Relaxed surfaces of Ca5Ag3 (I4/mcm)

Miller indices refer to the conventional cell with roughly a = 8.0 Å, c = 15.0 Å. A slab's termination, or an adsorbate's site, needn't be the most stable one. Unless it was free, the lattice is the bulk crystal's, which may come from another functional.

A (001) slab (6 Ag and 10 Ca atoms), relaxed in RPBE with the first 10 atoms held:
16
Lattice="8.1488 0 0 0 8.1488 0 0 0 21.039" pbc="T T F"
Ca 5.471 1.397 6.319
Ca 1.397 2.678 6.319
Ca 6.752 5.471 6.319
Ca 2.678 6.752 6.319
Ca 0 0 8.471
Ag 3.044 1.03 8.471
Ag 7.119 3.044 8.471
Ca 4.074 4.074 8.471
Ag 1.03 5.105 8.471
Ag 5.105 7.119 8.471
Ca 5.474 1.399 10.66
Ca 1.399 2.675 10.66
Ca 6.75 5.474 10.66
Ca 2.675 6.75 10.66
Ag 0 0 11.649
Ag 4.074 4.074 11.649

A (001) slab with N added as an adsorbate (6 Ag, 10 Ca and 1 N atoms), relaxed in RPBE with the first 6 atoms held:
17
Lattice="8.1488 0 0 0 8.1488 0 0 0 21.039" pbc="T T F"
Ag 0 0 6.891
Ag 4.074 4.074 6.891
Ca 5.442 1.367 7.857
Ca 1.367 2.707 7.857
Ca 6.781 5.442 7.857
Ca 2.707 6.781 7.857
Ca 4.075 4.075 9.919
Ag 2.993 0.93 10.063
Ag 7.219 2.993 10.063
Ag 0.929 5.157 10.062
Ag 5.157 7.22 10.064
Ca 0.001 0.001 10.247
N 4.074 4.074 12.243
Ca 5.153 1.879 12.27
Ca 1.878 2.995 12.268
Ca 6.27 5.154 12.271
Ca 2.994 6.27 12.27

A (001) slab with N added as an adsorbate (6 Ag, 10 Ca and 1 N atoms), relaxed in RPBE with the first 6 atoms held:
17
Lattice="8.1488 0 0 0 8.1488 0 0 0 21.039" pbc="T T F"
Ag 0 0 6.891
Ag 4.074 4.074 6.891
Ca 5.442 1.367 7.857
Ca 1.367 2.707 7.857
Ca 6.781 5.442 7.857
Ca 2.707 6.781 7.857
Ag 3.064 1.01 9.948
Ca 8.14 0.013 10.008
Ca 4.062 4.083 10.008
Ag 5.16 7.064 10.019
Ag 7.122 3.009 10.164
Ag 1.066 5.101 10.164
Ca 6.797 5.426 12.198
N 3.075 0.999 12.318
Ca 5.258 1.347 12.351
Ca 1.529 2.546 12.415
Ca 2.728 6.965 12.351

A (001) slab (6 Ag and 10 Ca atoms), relaxed in RPBE with the first 6 atoms held:
16
Lattice="8.1488 0 0 0 8.1488 0 0 0 21.039" pbc="T T F"
Ag 0 0 6.891
Ag 4.074 4.074 6.891
Ca 5.442 1.367 7.857
Ca 1.367 2.707 7.857
Ca 6.781 5.442 7.857
Ca 2.707 6.781 7.857
Ca 0 0 10.008
Ca 4.074 4.074 9.991
Ag 3.037 1.033 10.107
Ag 7.116 3.037 10.107
Ag 1.033 5.111 10.107
Ag 5.111 7.116 10.107
Ca 5.461 1.409 12.221
Ca 1.409 2.687 12.221
Ca 6.74 5.461 12.221
Ca 2.687 6.74 12.221

A (102) slab (24 Ag and 40 Ca atoms), relaxed in r2SCAN+rVV10:
64
Lattice="7.9101 0 0 0 21.7085 0 0 0 24.4977" pbc="T T F"
Ag 5.017 0.686 7.613
Ca 2.722 8.275 7.583
Ag 2.893 11.54 7.613
Ca 5.188 19.129 7.583
Ca 0.073 0.016 7.987
Ca 7.837 10.87 7.987
Ca 6.469 3.417 8.108
Ca 1.441 14.271 8.108
Ca 6.519 7.409 8.421
Ca 1.391 18.263 8.421
Ag 4.054 5.524 8.742
Ag 3.856 16.379 8.742
Ag 4.951 10.136 8.813
Ag 2.959 20.99 8.813
Ca 2.722 2.521 8.866
Ca 5.188 13.375 8.866
Ag 0.946 8.698 10.036
Ag 6.964 19.552 10.036
Ca 1.306 5.521 10.292
Ca 6.604 16.375 10.292
Ca 5.338 0.484 10.614
Ca 2.573 11.339 10.614
Ag 0.042 2.566 10.837
Ag 7.869 13.42 10.837
Ca 3.97 7.95 10.877
Ca 3.94 18.804 10.877
Ca 5.318 4.543 11.306
Ca 2.593 15.398 11.306
Ag 6.926 7.265 11.534
Ca 6.569 10.457 11.453
Ag 0.984 18.12 11.534
Ca 1.341 21.312 11.453
Ca 2.614 2.604 13.044
Ag 2.971 5.796 12.963
Ca 5.296 13.458 13.044
Ag 4.939 16.65 12.963
Ca 1.363 8.518 13.192
Ca 6.548 19.372 13.192
Ca 0.015 5.112 13.621
Ca 7.895 15.966 13.621
Ag 3.997 10.495 13.661
Ag 3.913 21.35 13.661
Ca 6.528 1.723 13.884
Ca 1.382 12.577 13.884
Ca 5.261 7.541 14.205
Ca 2.649 18.395 14.205
Ag 4.901 4.363 14.462
Ag 3.009 15.218 14.462
Ca 6.677 10.54 15.632
Ca 1.233 21.395 15.632
Ag 0.996 2.925 15.685
Ag 6.914 13.78 15.685
Ag 0.099 7.537 15.756
Ag 7.811 18.391 15.756
Ca 2.564 5.653 16.077
Ca 5.346 16.507 16.077
Ca 2.514 9.644 16.39
Ca 5.396 20.499 16.39
Ca 3.882 2.192 16.511
Ca 4.028 13.046 16.511
Ag 6.848 1.522 16.885
Ca 6.677 4.786 16.915
Ag 1.062 12.376 16.885
Ca 1.233 15.641 16.915

A (310) slab (30 Ag and 50 Ca atoms), relaxed in r2SCAN+rVV10:
80
Lattice="14.5489 0 0 -6.9546 12.779 0 0 0 26.2776" pbc="T T F"
Ag 12.484 1.227 7.654
Ca 5.92 5.128 7.842
Ca -3.483 8.08 7.778
Ca -1.168 11.976 7.778
Ca 0.279 6.11 7.863
Ca 2.361 9.613 7.863
Ca -4.868 11.539 8.071
Ag 8.567 3.555 8.196
Ag 3.269 6.703 8.314
Ag 3.921 1.766 8.447
Ag 7.917 8.491 8.447
Ca 9.58 0.546 8.59
Ca 0.711 2.144 8.609
Ca 11.694 4.104 8.59
Ca 6.051 11.129 8.609
Ag -0.544 8.969 8.714
Ag -2.704 10.253 9.897
Ca 6.6 2.251 10.221
Ca 3.066 4.332 10.228
Ca 8.772 5.906 10.221
Ca 5.255 8.015 10.228
Ag 9.716 2.872 10.644
Ag -0.264 4.457 10.604
Ag 3.553 10.881 10.604
Ag -6.42 12.461 10.589
Ca 12.426 1.261 10.673
Ca 1.622 7.682 10.713
Ca -1.965 7.299 11.035
Ca 0.244 11.016 11.035
Ca 3.633 0.329 11.066
Ca 9.042 9.431 11.066
Ag 5.934 5.12 11.166
Ag 3.801 6.387 12.509
Ca 9.493 0.507 12.699
Ca 0.742 2.088 12.726
Ca 11.686 4.198 12.699
Ca 6.115 11.13 12.726
Ag 6.215 0.665 13.139
Ca 8.098 3.834 13.139
Ag 9.981 7.002 13.139
Ca -2.654 10.223 13.139
Ag -5.338 11.818 13.102
Ag 0.03 8.628 13.175
Ca 4.509 3.469 13.579
Ca 0.905 5.58 13.551
Ca 6.703 7.16 13.579
Ca 3.126 9.317 13.551
Ag 12.395 1.28 13.769
Ag 10.262 2.548 15.112
Ca 3.612 0.369 15.242
Ca -1.986 7.339 15.211
Ca 8.997 9.43 15.242
Ca 0.199 11.015 15.211
Ag 6.48 4.795 15.633
Ca 3.769 6.406 15.605
Ca -6.93 12.764 15.565
Ag 1.911 3.211 15.673
Ag 1.112 7.985 15.688
Ag 5.688 9.566 15.673
Ca -1.419 3.335 16.049
Ca 3.986 12.431 16.049
Ca 7.424 1.761 16.057
Ca 9.596 5.417 16.057
Ag -2.604 10.194 16.381
Ag -4.764 11.477 17.563
Ca 4.502 3.564 17.688
Ca 0.935 5.523 17.669
Ca 6.616 7.121 17.688
Ca 3.19 9.317 17.669
Ag -2.274 5.901 17.83
Ag 1.324 11.955 17.83
Ag 12.926 0.964 17.964
Ag 7.628 4.113 18.081
Ca -0.439 8.907 18.206
Ca 1.367 1.558 18.414
Ca 10.276 2.539 18.435
Ca 6.88 10.833 18.414
Ca -4.14 8.47 18.499
Ca -1.825 12.367 18.499
Ag 3.712 6.44 18.624

A (112) slab (18 Ag and 30 Ca atoms), relaxed in r2SCAN+rVV10:
48
Lattice="9.3021 0 0 0 11.1866 0 0 0 28.4276" pbc="T T F"
Ca 0.522 0.028 7.653
Ca 2.158 3.411 8.189
Ca 5.761 0.87 8.523
Ca 6.041 4.746 8.515
Ag 8.483 2.614 8.643
Ca 1.229 8.091 9.57
Ag 7.784 9.836 9.655
Ag 7.623 7.06 9.817
Ag 2.921 11.136 9.817
Ca 4.864 8.449 9.903
Ag 3.248 5.601 10.079
Ag 6.765 2.767 10.828
Ca 9.298 4.698 10.993
Ca 0.052 0.909 11.051
Ca 3.679 2.717 11.397
Ca 5.907 5.595 11.966
Ca 6.005 11.145 12.028
Ca 8.223 8.38 12.539
Ca 2.539 10.229 12.873
Ca 2.515 6.462 12.969
Ag 5.102 8.377 13.096
Ca 7.122 2.792 13.988
Ag 4.257 1.345 14.214
Ag 4.257 4.142 14.214
Ag 8.908 5.555 14.214
Ag 8.908 11.184 14.214
Ca 1.393 2.792 14.439
Ag 3.413 8.377 15.332
Ca 5.999 6.462 15.459
Ca 5.976 10.229 15.555
Ca 0.291 8.38 15.888
Ca 2.51 11.145 16.4
Ca 2.608 5.595 16.461
Ca 4.835 2.717 17.031
Ca 8.462 0.909 17.376
Ca 8.519 4.698 17.434
Ag 1.75 2.767 17.599
Ag 5.267 5.601 18.349
Ca 3.651 8.449 18.524
Ag 0.891 7.06 18.61
Ag 5.594 11.136 18.61
Ag 0.73 9.836 18.773
Ca 7.286 8.091 18.858
Ag 0.032 2.614 19.785
Ca 2.754 0.87 19.905
Ca 2.474 4.746 19.913
Ca 6.357 3.411 20.239
Ca 7.993 0.028 20.775

A (001) slab (12 Ag and 20 Ca atoms), relaxed in r2SCAN+rVV10 with the first 16 atoms held:
32
Lattice="7.9101 0 0 0 7.9101 0 0 0 28.33" pbc="T T F"
Ca 0 0 11.226
Ag 2.967 0.988 11.226
Ag 6.922 2.967 11.226
Ca 3.955 3.955 11.226
Ag 0.988 4.943 11.226
Ag 4.943 6.922 11.226
Ca 5.292 1.337 13.387
Ca 1.337 2.618 13.387
Ca 6.573 5.292 13.387
Ca 2.618 6.573 13.387
Ag 0 0 14.943
Ag 3.955 3.955 14.943
Ca 2.618 1.337 16.498
Ca 6.573 2.618 16.498
Ca 1.337 5.292 16.498
Ca 5.292 6.573 16.498
Ag 0 0 8.176
Ag 3.955 3.955 8.176
Ca 5.318 1.363 9.079
Ca 1.363 2.592 9.079
Ca 6.547 5.318 9.079
Ca 2.592 6.547 9.079
Ca 0 0 18.551
Ca 3.955 3.955 18.551
Ag 4.949 0.993 18.741
Ag 0.993 2.962 18.741
Ag 6.917 4.949 18.741
Ag 2.962 6.917 18.741
Ca 2.591 1.364 20.814
Ca 6.546 2.591 20.814
Ca 1.364 5.319 20.814
Ca 5.319 6.546 20.814

A (312) slab (30 Ag and 50 Ca atoms), relaxed in r2SCAN+rVV10:
80
Lattice="9.3021 0 0 -4.1508 21.0884 0 0 0 26.8737" pbc="T T F"
Ca 2.477 4.052 7.706
Ag -0.138 5.803 7.947
Ca 4.48 0.418 7.961
Ag 0.031 11.776 8.201
Ca 6.27 12.313 8.447
Ca -0.936 8.862 8.459
Ca 2.666 7.709 8.551
Ca -3.519 18.647 8.614
Ag -2.499 15.638 8.787
Ca 6.062 6.065 8.922
Ag 3.341 20.699 8.904
Ca 8.133 2.669 8.95
Ag 5.002 3.139 9.285
Ca 0.293 14.493 9.731
Ca 2.631 11.199 9.792
Ag 5.552 9.472 9.92
Ca 4.05 15.063 10.034
Ca 1.627 18.425 9.972
Ag -1.152 20.076 10.289
Ag 3.439 5.203 10.367
Ca 0.344 5.57 10.79
Ca 2.484 2.101 10.868
Ag 0.959 8.748 10.931
Ca -0.805 11.325 11.045
Ag -2.481 13.986 11.024
Ca 5.862 0.815 11.178
Ca -1.884 17.115 11.46
Ag 4.338 17.7 11.514
Ca 5.14 20.701 11.468
Ca 3.79 7.794 12.042
Ca 5.964 4.276 12.164
Ag 2.192 13.329 12.173
Ag -0.433 2.719 12.268
Ca 7.359 8.146 12.293
Ca 5.14 11.707 12.32
Ag 2.602 19.465 12.855
Ca 1.77 16.441 13.161
Ag 0.941 7.261 13.329
Ca -0.511 19.907 13.295
Ca 2.576 4.61 13.437
Ca 5.151 15.154 13.437
Ag 4.211 1.959 13.545
Ca 1.511 10.401 13.579
Ca -0.77 13.868 13.713
Ag -1.601 10.844 14.019
Ca 7.095 1.074 14.581
Ag 5.585 6.501 14.605
Ca 5.162 18.602 14.553
Ca -0.813 4.945 14.71
Ag -1.191 16.98 14.701
Ca 1.361 1.426 14.831
Ca 5.162 9.607 15.406
Ag 5.964 12.609 15.36
Ca 2.884 13.194 15.414
Ca -0.711 8.405 15.695
Ag 3.481 16.323 15.85
Ca 1.805 18.984 15.829
Ag 4.192 0.472 15.943
Ca 2.667 7.119 16.006
Ca 4.808 3.65 16.084
Ag 1.713 4.017 16.507
Ag 2.153 10.233 16.585
Ca 6.253 15.246 16.84
Ca -0.627 11.883 16.901
Ag 4.75 20.836 16.954
Ca 0.708 15.815 17.142
Ca -1.631 19.109 17.082
Ag 0.149 6.082 17.589
Ca 6.32 6.552 17.923
Ca 8.392 3.155 17.951
Ag 6.961 9.609 17.97
Ag 3.5 14.671 18.086
Ca 2.485 1.511 18.323
Ca 4.519 11.661 18.26
Ca 6.087 0.358 18.414
Ca 4.032 17.995 18.427
Ag 0.969 18.533 18.673
Ag 5.289 3.417 18.927
Ca 0.671 8.802 18.913
Ca 2.674 5.168 19.168

A (213) slab (24 Ag and 40 Ca atoms), relaxed in r2SCAN+rVV10 with the first 29 atoms held:
64
Lattice="9.3021 0 0 3.3632 17.3649 0 0 0 25.8166" pbc="T T F"
Ag 2.969 4.83 11.109
Ca 3.408 17.331 11.158
Ag 6.781 1.84 11.468
Ag 7.62 6.182 11.469
Ca 5.894 11.445 11.526
Ca 10.484 7.587 11.624
Ca 11.574 13.364 11.665
Ca 9.302 16.215 11.829
Ca 3.667 1.7 11.992
Ca 4.757 7.478 12.033
Ca 9.347 3.62 12.131
Ag 7.62 8.882 12.188
Ag 8.46 13.224 12.19
Ag 2.969 10.235 12.548
Ca 5.894 15.099 12.499
Ca 5.939 4.255 13.268
Ca 9.347 10.776 14.037
Ag 12.272 15.64 13.988
Ag 6.781 12.65 14.347
Ag 7.62 16.992 14.348
Ca 2.531 4.889 14.405
Ca 7.121 1.031 14.504
Ca 8.21 6.809 14.544
Ca 5.939 9.66 14.708
Ca 1.394 0.923 14.912
Ca 3.667 12.51 14.871
Ca 9.347 14.43 15.01
Ag 4.257 2.327 15.067
Ag 5.097 6.669 15.069
Ca 0.206 -0.001 7.539
Ca 3.347 6.52 8.501
Ca 5.789 0.582 8.69
Ag 10.158 8.29 8.72
Ag 6.461 11.461 8.696
Ag 11.069 12.818 8.712
Ca 9.19 5.328 8.799
Ca 2.333 2.616 8.935
Ca 4.58 14.064 8.878
Ca 6.959 8.316 9.132
Ca 8.238 14.143 9.121
Ca 3.402 10.236 9.232
Ag 8.486 2.34 9.28
Ag 11.079 15.536 9.253
Ag 6.274 16.8 9.71
Ca 5.87 4.224 9.776
Ca 9.292 10.842 10.285
Ag 8.972 3.755 15.494
Ca 2.512 8.547 15.472
Ca 5.947 15.056 16.237
Ag 8.688 9.138 16.622
Ca 6.047 4.299 16.769
Ag 3.41 6.064 17.177
Ag 4.235 10.434 17.152
Ca 11.824 15.624 17.327
Ca 4.917 0.178 17.422
Ca 7.012 11.796 17.38
Ca 2.635 3.172 17.674
Ca 9.639 6.197 17.741
Ag 1.702 0.217 17.818
Ca 10.692 11.554 17.785
Ag 4.143 13.093 17.818
Ca 5.906 7.953 17.858
Ag 8.855 14.357 17.853
Ca 8.527 2.007 18.058

A (314) slab (30 Ag and 50 Ca atoms), relaxed in r2SCAN+rVV10:
80
Lattice="9.3021 0 0 -2.5756 24.0927 0 0 0 26.4061" pbc="T T F"
Ca -0.153 21.282 7.815
Ca 5.973 10.9 8.223
Ca 4.422 7.084 8.292
Ag 7.332 8.136 8.524
Ca 2.251 12.49 8.604
Ca 6.121 3.419 8.995
Ca 0.431 15.707 9.039
Ag -0.833 12.807 9.061
Ag 0.766 18.753 9.278
Ag 3.277 9.693 9.494
Ca 5.73 14.506 9.631
Ca 7.045 18.487 9.634
Ag 6.577 21.565 9.656
Ag 1.683 22.878 9.702
Ca 3.386 20.263 9.992
Ca 4.573 24.043 10.003
Ca 2.435 3.929 10.206
Ca 1.483 0.101 10.342
Ca 0.021 9.914 10.311
Ag 4.356 1.417 10.574
Ca 8.24 5.979 10.552
Ag 5.078 5.643 10.891
Ag 6.797 11.807 11.045
Ag 8.823 2.668 11.125
Ca 5.92 8.754 11.087
Ag 2.913 14.694 11.205
Ca -0.018 20.858 11.273
Ag -1.65 16.06 11.474
Ca 2.528 7.532 11.641
Ca 3.731 11.625 11.749
Ca 0.058 13.43 11.93
Ca 1.185 17.481 12.095
Ca 4.757 17.235 12.436
Ca 5.987 3.045 12.607
Ca 5.868 21.268 12.565
Ag -1.691 18.626 12.688
Ca 2.269 23.189 12.79
Ag 3.429 4.842 13.049
Ag -0.423 7.933 13.052
Ca 2.576 1.878 13.203
Ca 5.939 13.924 13.203
Ag 2.999 19.916 13.355
Ag -0.853 23.007 13.357
Ca 0.306 4.659 13.616
Ag 4.266 9.223 13.718
Ca 8.466 0.71 13.799
Ca 6.01 6.581 13.841
Ca 7.121 10.613 13.971
Ca 1.391 10.367 14.311
Ca 2.518 14.418 14.476
Ca -1.156 16.223 14.657
Ca 0.048 20.317 14.765
Ag 4.225 11.789 14.932
Ca 2.593 6.99 15.133
Ag -0.337 13.155 15.201
Ag 5.63 1.088 15.281
Ca 5.958 19.095 15.319
Ag 5.081 16.042 15.361
Ag 6.8 22.206 15.515
Ag 0.795 2.339 15.832
Ca 3.638 21.87 15.854
Ca 3.668 3.655 16.064
Ca 2.554 17.934 16.095
Ca 0.141 23.92 16.2
Ca 7.305 3.805 16.403
Ca -0.81 7.586 16.414
Ag 0.893 4.971 16.704
Ag 5.3 6.284 16.75
Ca 4.833 9.361 16.772
Ca 6.148 13.343 16.776
Ag -0.701 18.155 16.912
Ag 1.81 9.095 17.128
Ag 3.408 15.042 17.345
Ca 8.333 0.336 17.412
Ca 2.145 12.141 17.367
Ca 0.325 15.358 17.802
Ag 4.545 19.713 17.882
Ca -1.847 20.765 18.115
Ca 5.905 16.948 18.183
Ca 2.728 6.566 18.591

A (215) slab (30 Ag and 50 Ca atoms), relaxed in r2SCAN+rVV10 with the first 28 atoms held:
80
Lattice="14.5489 0 0 -3.7971 14.0446 0 0 0 26.163" pbc="T T F"
Ca 13.851 0.503 11.056
Ag 1.612 9.345 11.208
Ag 4.3 12.858 11.209
Ca 3.633 6.882 11.424
Ag 4.049 3.583 11.493
Ca 7.176 11.574 11.456
Ca 0.756 3.908 11.825
Ca 12.399 6.101 12.062
Ca 9.492 8.295 12.299
Ag 6.199 8.62 12.631
Ca 3.072 0.629 12.668
Ca 6.615 5.321 12.7
Ag 8.636 2.858 12.916
Ag 2.151 13.39 12.915
Ca 10.946 11.7 13.068
Ca 0 11.138 13.2
Ca 3.603 10.576 13.332
Ag 9.71 5.373 13.484
Ag -2.151 8.886 13.485
Ca 11.731 2.91 13.7
Ca 0.725 7.602 13.732
Ag 8.35 13.656 13.769
Ca 5.056 13.981 14.101
Ca 5.947 2.13 14.338
Ca 3.041 4.323 14.575
Ag -0.252 4.648 14.907
Ca 7.372 10.702 14.944
Ca 0.164 1.349 14.976
Ca -3.607 13.943 7.613
Ca 11.617 2.136 7.855
Ca 1.518 8.566 8.19
Ca 5.025 13.327 8.226
Ca 2.128 4.945 8.495
Ag 4.329 7.151 8.515
Ag 7.007 10.852 8.491
Ca -1.532 5.719 8.578
Ag 8.518 2.358 8.674
Ag 0.017 2.73 8.882
Ca 5.831 4.403 8.877
Ag 8.172 13.318 8.91
Ca 10.022 10.741 9.228
Ca 2.949 1.525 9.336
Ca 7.281 7.905 9.498
Ag 10.625 7.563 9.673
Ca 4.385 10.028 9.839
Ca 1.262 12.238 9.992
Ca 9.543 4.659 10.362
Ag -1.984 12.643 10.374
Ag 0.562 6.803 10.531
Ca -1.43 9.316 10.47
Ag 12.424 3.345 10.586
Ca 6.614 1.572 10.899
Ca 10.272 1.068 10.973
Ag 10.292 9.458 15.236
Ag -1.652 12.926 15.243
Ca 8.127 7.15 15.429
Ca 11.778 6.673 15.532
Ca 4.492 7.733 15.459
Ag 5.98 4.878 15.797
Ag 1.848 9.748 15.751
Ag 3.223 1.431 15.857
Ca 1.423 12.978 15.915
Ca 8.799 3.543 16.063
Ca -1.303 10.067 16.392
Ca 10.132 12.279 16.568
Ag 7.712 0.592 16.757
Ca 10.994 0.31 16.961
Ca 1.108 6.931 17.212
Ca 4.41 11.28 17.29
Ag 3.796 5.326 17.43
Ag 6.569 8.964 17.374
Ca 12.486 3.852 17.54
Ag 9.797 5.875 17.735
Ca 5.328 2.492 17.822
Ca 1.59 3.299 17.825
Ag 13.966 1.093 17.88
Ag 7.522 11.454 17.919
Ca 9.587 8.959 18.192
Ca -1.546 13.745 18.228
Ca 6.628 6.17 18.532

A (001) slab (12 Ag and 20 Ca atoms), relaxed in r2SCAN+rVV10:
32
Lattice="7.9101 0 0 0 7.9101 0 0 0 29.8853" pbc="T T F"
Ag 0 0 8.163
Ca 2.606 1.392 9.066
Ca 6.518 2.606 9.066
Ca 1.392 5.305 9.066
Ca 5.305 6.518 9.066
Ca 0 0 11.19
Ag 4.933 0.995 11.173
Ag 0.995 2.977 11.173
Ag 6.915 4.933 11.173
Ag 2.977 6.915 11.173
Ca 3.955 3.955 11.41
Ca 2.593 1.293 13.39
Ca 6.617 2.593 13.39
Ca 1.293 5.318 13.39
Ca 5.318 6.617 13.39
Ag 3.955 3.955 14.883
Ag 0 0 15.002
Ca 5.249 1.362 16.495
Ca 1.362 2.662 16.495
Ca 6.548 5.249 16.495
Ca 2.662 6.548 16.495
Ca 0 0 18.475
Ag 2.96 0.978 18.712
Ag 6.932 2.96 18.712
Ca 3.955 3.955 18.696
Ag 0.978 4.951 18.712
Ag 4.951 6.932 18.712
Ca 5.347 1.349 20.82
Ca 1.349 2.563 20.82
Ca 6.561 5.347 20.82
Ca 2.563 6.561 20.82
Ag 3.955 3.955 21.723

A (213) slab (24 Ag and 40 Ca atoms), relaxed in r2SCAN+rVV10 with the first 31 atoms held:
64
Lattice="9.3021 0 0 3.3632 17.3649 0 0 0 28.0745" pbc="T T F"
Ca 5.984 4.221 11.927
Ag 8.908 9.084 11.878
Ag 3.417 6.095 12.237
Ag 4.257 10.437 12.238
Ca 11.833 15.699 12.295
Ca 4.847 0.254 12.434
Ca 7.121 11.841 12.394
Ca 2.576 3.104 12.598
Ca 9.606 5.955 12.761
Ca 10.696 11.732 12.802
Ca 5.984 7.875 12.9
Ag 1.734 0.114 12.959
Ag 4.257 13.137 12.957
Ca 8.469 1.988 13.268
Ag 8.908 14.489 13.317
Ca 2.576 8.509 14.037
Ag 5.545 2.529 14.757
Ca 5.984 15.03 14.806
Ag 0.894 3.882 15.117
Ag 3.417 16.904 15.116
Ca 8.469 9.144 15.174
Ca 3.758 5.286 15.273
Ca 4.847 11.064 15.313
Ca 11.878 13.914 15.477
Ca 9.606 16.765 15.64
Ca 7.333 5.177 15.681
Ca 2.621 1.319 15.779
Ag 10.196 6.582 15.836
Ag 11.036 10.924 15.838
Ca 8.469 12.798 16.147
Ag 5.545 7.934 16.197
Ca 5.821 15.143 7.724
Ca 6.117 4.22 8.337
Ag 6.711 12.756 9.447
Ag 3.25 15.671 9.428
Ag 7.636 16.996 9.41
Ca 2.461 4.851 9.499
Ca 7.154 0.846 9.567
Ca 8.291 6.754 9.714
Ca 6.162 9.69 9.653
Ca 1.512 1.005 9.893
Ca 3.697 12.597 9.926
Ca 9.331 14.408 9.926
Ag 4.367 2.353 10.031
Ag 5.138 6.675 10.041
Ag 8.838 3.663 10.48
Ca 2.477 8.602 10.45
Ca 5.977 15.107 11.21
Ca 8.456 1.934 16.852
Ag 5.288 13.463 17.368
Ca 2.738 8.424 17.643
Ag 9.336 10.208 17.928
Ag 10.116 14.726 17.912
Ca 5.077 2.575 18.181
Ca 1.404 4.45 18.158
Ca 3.605 16.072 18.157
Ca 8.057 7.393 18.387
Ag 7.687 4.278 18.622
Ca 6.362 10.841 18.588
Ca 2.479 12.194 18.591
Ca 7.288 15.885 18.576
Ag 6.758 0.037 18.652
Ag 1.923 1.33 18.661
Ca 8.606 1.884 20.327

A (314) slab (30 Ag and 50 Ca atoms), relaxed in r2SCAN+rVV10:
80
Lattice="9.3021 0 0 -2.5756 24.0927 0 0 0 25.0616" pbc="T T F"
Ca 5.903 0.053 7.657
Ca 0.887 20.864 7.845
Ca 2.254 2.123 8.049
Ca 3.327 6.229 8.022
Ca -0.165 5.041 8.072
Ca 3.33 17.539 8.168
Ag 3.874 20.934 8.194
Ag 0.837 8.019 8.307
Ag 8.417 2.036 8.414
Ca 6.89 8.043 8.701
Ag 6.357 11.299 8.831
Ag 1.785 12.638 8.865
Ca 5.788 3.707 9.01
Ag 0.567 23.448 9.129
Ca 3.389 9.954 9.202
Ca 4.591 13.977 9.311
Ca -1.065 13.876 9.58
Ca -0.201 17.704 9.712
Ag 1.762 15.282 9.771
Ca 6.727 23.413 9.772
Ca -0.107 10.461 10.023
Ca 5.731 19.59 10.174
Ag 2.403 19.457 10.294
Ag 6.778 1.197 10.49
Ag 2.96 4.258 10.463
Ag 7.554 5.623 10.671
Ag 6.39 16.38 10.699
Ca 3.219 22.391 10.677
Ca 1.145 7.028 11.081
Ca 0.041 2.979 11.24
Ca 3.679 1.205 11.314
Ca -0.148 21.262 11.438
Ca 4.743 6.86 11.589
Ag 7.612 8.269 11.694
Ca 5.906 10.96 11.689
Ca 2.195 12.794 11.831
Ca 3.407 16.783 11.87
Ca 5.939 3.536 12.531
Ag 3.089 9.533 12.468
Ag -0.872 12.578 12.487
Ca 0 15.582 12.531
Ag 0.872 18.586 12.574
Ag 6.213 21.632 12.594
Ca 5.895 14.382 13.191
Ca 7.107 18.371 13.231
Ca 3.396 20.205 13.373
Ag 1.691 22.896 13.367
Ca 7.135 0.212 13.472
Ca 0.148 9.902 13.624
Ca 8.199 5.867 13.747
Ca 2.535 4.093 13.822
Ca 1.43 0.044 13.98
Ag 4.324 1.45 14.39
Ca 6.083 8.774 14.384
Ag 2.912 14.785 14.363
Ag 8.918 2.814 14.599
Ag 5.1 5.875 14.572
Ag 6.9 11.708 14.768
Ca 3.571 11.575 14.888
Ca 0.107 20.704 15.039
Ca 2.575 7.752 15.29
Ca 0.201 13.461 15.35
Ag 7.54 15.883 15.291
Ca 1.065 17.289 15.481
Ca 4.711 17.188 15.75
Ag -0.567 7.717 15.933
Ca 5.913 21.21 15.859
Ca 6.09 3.365 16.051
Ag -1.785 18.527 16.197
Ag 2.945 19.865 16.231
Ca 2.413 23.122 16.361
Ag 3.461 5.036 16.647
Ag -0.837 23.146 16.754
Ag 5.428 10.231 16.868
Ca 5.972 13.626 16.894
Ca 8.551 0.843 17.04
Ca 2.741 2.031 16.989
Ca 0.322 4.949 17.012
Ca -0.887 10.3 17.216
Ca 5.975 7.019 17.405
